Tetragonal ZrBrCl from first principles

This crystal was built from TiBrCl (P4/nmm; itself a randomly generated crystal) by replacing Ti by Zr.

Structure relaxed by PBE in the program VASP. Relaxed separately: the machine-learned potential PET-OMat-S.

Computing times, on virtual CPUs of a shared server
Method | k-points | One run
PBE (VASP) | 8×8×6 | 2.2 min on 1 CPU
TPSS (VASP) | 8×8×6 | 5.4 min on 1 CPU
PET-OMat-S | n/a | under 1 s on 1 CPU
One run is the wall time to compute the 6-atom cell from scratch, at fixed geometry with those k-points, plus any analysis of its bands, orbitals and charges, which differs between methods.

The density of states is a broadened average over interpolated bands, and can be 20% or more from the value at the Fermi level itself. The formation energy's elemental references include the Br2 molecule.

The crystal is tetragonal (P4/nmm). Its primitive cell in extended XYZ format, in Å:
6
Lattice="4.6421 0 0 0 4.6421 0 0 0 6.4464" pbc="T T T"
Cl 2.321 2.321 3.223
Cl 0 0 3.223
Zr 2.321 0 1.787
Zr 0 2.321 4.659
Br 2.321 2.321 0
Br 0 0 0

Property | PBE | PET-OMat-S
Formation energy (eV/atom) | −0.852 | −1.086
Volume per atom (Å³) | 23.15 | 23.96
Bulk modulus (GPa) | n/a | 51
Density of states at E_F (states/eV per atom) | 1.60 | n/a
Highest phonon at Γ (cm⁻¹) | 230 | 224

It has no band gap in PBE, and the states at the Fermi level are mainly Zr d.

At 0 K, PBE finds it unstable, with imaginary vibration at the zone centre (down to 118i cm⁻¹).